Relaxed structures from a DFT study of a 3-layer stack of GaS in AbbA BccB AbbA stacking; sites lettered from the bottom, anions in capitals

They can include metastable forms, forms that only their symmetry keeps from distorting, and reference structures, such as a clean host or a free molecule. Many lattices were held, and may come from another functional.

A free-standing sheet (6 Ga and 6 S atoms), relaxed in r2SCAN+rVV10:
12
Lattice="3.0972 -1.7882 0 3.0972 1.7882 0 0 0 35" pbc="T T F"
S 0 0 7.428
Ga 2.065 0 8.505
Ga 2.065 0 10.942
S 0 0 12.018
S 2.065 0 15.206
Ga 4.13 0 16.281
Ga 4.13 0 18.719
S 2.065 0 19.794
S 0 0 22.982
Ga 2.065 0 24.058
Ga 2.065 0 26.495
S 0 0 27.572

A free-standing sheet (6 Ga and 6 S atoms), relaxed in rev-vdW-DF2:
12
Lattice="3.1181 -1.8002 0 3.1181 1.8002 0 0 0 35" pbc="T T F"
S 0 0 7.415
Ga 2.079 0 8.508
Ga 2.079 0 10.962
S 0 0 12.056
S 2.079 0 15.18
Ga 4.157 0 16.273
Ga 4.157 0 18.727
S 2.079 0 19.82
S 0 0 22.944
Ga 2.079 0 24.038
Ga 2.079 0 26.492
S 0 0 27.585

A free-standing sheet (6 Ga and 6 S atoms), relaxed in optB86b-vdW:
12
Lattice="3.1107 -1.796 0 3.1107 1.796 0 0 0 35" pbc="T T F"
S 0 0 7.412
Ga 2.074 0 8.507
Ga 2.074 0 10.957
S 0 0 12.053
S 2.074 0 15.18
Ga 4.148 0 16.275
Ga 4.148 0 18.725
S 2.074 0 19.82
S 0 0 22.947
Ga 2.074 0 24.043
Ga 2.074 0 26.493
S 0 0 27.588

A free-standing sheet (6 Ga and 6 S atoms), relaxed in LDA:
12
Lattice="3.059 -1.7661 0 3.059 1.7661 0 0 0 35" pbc="T T F"
S 0 0 7.62
Ga 2.039 0 8.702
Ga 2.039 0 11.111
S 0 0 12.195
S 2.039 0 15.211
Ga 4.079 0 16.295
Ga 4.079 0 18.705
S 2.039 0 19.789
S 0 0 22.805
Ga 2.039 0 23.889
Ga 2.039 0 26.298
S 0 0 27.38
